Relaxed crystal structures

CoTeO3 (R-3), relaxed in r2SCAN+U:
{"group": "R-3", "cell": {"a": 5.131, "c": 20.404}, "sites": [["Co", "6c", 0, 0, 0.3335], ["Te", "6c", 0, 0, 0.0978], ["O", "18f", 0.3297, 0.0003, 0.0578]]}

SrCo(TeO3)2 (P21/c), relaxed in r2SCAN+U:
{"group": "P2_1/n", "cell": {"a": 5.566, "b": 6.42, "c": 8.131, "beta": 89.13}, "sites": [["Co", "2b", 0.5, 0, 0], ["Sr", "2c", 0.5, 0, 0.5], ["Te", "4e", 0.987, 0.0025, 0.2373], ["O", "4e", 0.3131, 0.0804, 0.2191], ["O", "4e", 0.8377, 0.1509, 0.0644], ["O", "4e", 0.8895, 0.1926, 0.4053]]}

CoTe2O5 (P-421m), relaxed in r2SCAN+U:
{"group": "P-42_1m", "cell": {"a": 8.607, "c": 3.832}, "sites": [["Co", "2a", 0, 0, 0], ["Te", "4e", 0.1446, 0.3554, 1.0292], ["O", "2c", 0, 0.5, 0.7928], ["O", "8f", 0.0912, 0.1829, 0.7676]]}

SrCoO2 (Pnma), relaxed in r2SCAN+U:
{"group": "Pnma", "cell": {"a": 5.751, "b": 3.349, "c": 11.409}, "sites": [["Sr", "4c", 0.2007, 0.75, 0.8712], ["Co", "4c", 0.712, 0.25, 0.8685], ["O", "4c", 0.758, 0.75, 0.9596], ["O", "4c", 0.4554, 0.25, 0.7563]]}
